Relaxed structures: Y2Ni2Te

One point defect at a time was put into Y2Ni2Te: Ni vacancy (site 1 of 2); Te vacancy; Ni interstitial. The perfect cell has 35 atoms. Its lattice was held, and the atoms relaxed.

A neutral Ni vacancy (site 1 of 2) in Y2Ni2Te (P-6m2), 35-atom cell, relaxed in r2SCAN:
{"group": "P-6", "cell": {"a": 10.647, "c": 7.924}, "sites": [["Ni", "1c", "1/3", "2/3", 0], ["Ni", "3j", 0.0459, 0.2315, 0], ["Ni", "3j", 0.1423, 0.7142, 0], ["Ni", "3j", 0.4275, 0.1435, 0], ["Ni", "3j", 0.4769, 0.3823, 0], ["Te", "1b", 0, 0, 0.5], ["Te", "3k", 0.1416, 0.7105, 0.5], ["Te", "3k", 0.4285, 0.1443, 0.5], ["Y", "2i", "2/3", "1/3", 0.2273], ["Y", "6l", 0.0944, 0.4707, 0.226], ["Y", "6l", 0.2377, 0.1916, 0.2274]]}

A neutral Ni vacancy (site 1 of 2) in Y2Ni2Te (P-6m2), 35-atom cell, relaxed in PBEsol:
{"group": "P-6", "cell": {"a": 10.532, "c": 7.821}, "sites": [["Ni", "1e", "2/3", "1/3", 0], ["Ni", "3j", 0.0962, 0.4775, 0], ["Ni", "3j", 0.127, 0.7214, 0], ["Ni", "3j", 0.1607, 0.129, 0], ["Ni", "3j", 0.4121, 0.1444, 0], ["Te", "1b", 0, 0, 0.5], ["Te", "3k", 0.1427, 0.7111, 0.5], ["Te", "3k", 0.4341, 0.1461, 0.5], ["Y", "2h", "1/3", "2/3", 0.2218], ["Y", "6l", 0.047, 0.2405, 0.233], ["Y", "6l", 0.4736, 0.3786, 0.2222]]}

A neutral Te vacancy in Y2Ni2Te (P-6m2), 35-atom cell, relaxed in r2SCAN:
{"group": "P-6", "cell": {"a": 10.647, "c": 7.924}, "sites": [["Ni", "1a", 0, 0, 0], ["Ni", "1c", "1/3", "2/3", 0], ["Ni", "3j", 0.0471, 0.24, 0], ["Ni", "3j", 0.1464, 0.7152, 0], ["Ni", "3j", 0.4319, 0.1419, 0], ["Ni", "3j", 0.4732, 0.379, 0], ["Te", "3k", 0.1414, 0.7205, 0.5], ["Te", "3k", 0.4213, 0.1431, 0.5], ["Y", "2i", "2/3", "1/3", 0.2266], ["Y", "6l", 0.0942, 0.477, 0.2274], ["Y", "6l", 0.2398, 0.1922, 0.2205]]}

A neutral Te vacancy in Y2Ni2Te (P-6m2), 35-atom cell, relaxed in PBEsol:
{"group": "P-6", "cell": {"a": 10.532, "c": 7.821}, "sites": [["Ni", "1a", 0, 0, 0], ["Ni", "1e", "2/3", "1/3", 0], ["Ni", "3j", 0.0942, 0.4722, 0], ["Ni", "3j", 0.1415, 0.7096, 0], ["Ni", "3j", 0.2393, 0.1924, 0], ["Ni", "3j", 0.4305, 0.1459, 0], ["Te", "3k", 0.144, 0.7209, 0.5], ["Te", "3k", 0.4223, 0.1415, 0.5], ["Y", "2h", "1/3", "2/3", 0.2282], ["Y", "6l", 0.0475, 0.2384, 0.2235], ["Y", "6l", 0.477, 0.3829, 0.229]]}

A neutral Ni interstitial in Y2Ni2Te (P-6m2), 35-atom cell, relaxed in r2SCAN:
{"group": "P-6", "cell": {"a": 10.647, "c": 7.924}, "sites": [["Ni", "1d", "1/3", "2/3", 0.5], ["Ni", "1e", "2/3", "1/3", 0], ["Ni", "1f", "2/3", "1/3", 0.5], ["Ni", "3k", 0.0441, 0.2391, 0.5], ["Ni", "3k", 0.095, 0.4787, 0.5], ["Ni", "3k", 0.2347, 0.1914, 0.5], ["Ni", "3k", 0.4714, 0.3798, 0.5], ["Te", "1c", "1/3", "2/3", 0], ["Te", "3j", 0.0437, 0.2372, 0], ["Te", "3j", 0.4661, 0.3842, 0], ["Y", "2g", 0, 0, 0.2724], ["Y", "6l", 0.147, 0.7195, 0.2743], ["Y", "6l", 0.435, 0.1485, 0.2715]]}

A neutral Ni interstitial in Y2Ni2Te (P-6m2), 35-atom cell, relaxed in PBEsol:
{"group": "P-6", "cell": {"a": 10.532, "c": 7.821}, "sites": [["Ni", "1a", 0, 0, 0], ["Ni", "1b", 0, 0, 0.5], ["Ni", "1d", "1/3", "2/3", 0.5], ["Ni", "3k", 0.046, 0.2401, 0.5], ["Ni", "3k", 0.1451, 0.7174, 0.5], ["Ni", "3k", 0.432, 0.1418, 0.5], ["Ni", "3k", 0.4714, 0.3769, 0.5], ["Te", "1c", "1/3", "2/3", 0], ["Te", "3j", 0.0515, 0.2535, 0], ["Te", "3j", 0.4733, 0.3772, 0], ["Y", "2i", "2/3", "1/3", 0.2707], ["Y", "6l", 0.0943, 0.4806, 0.2732], ["Y", "6l", 0.2322, 0.1853, 0.2696]]}
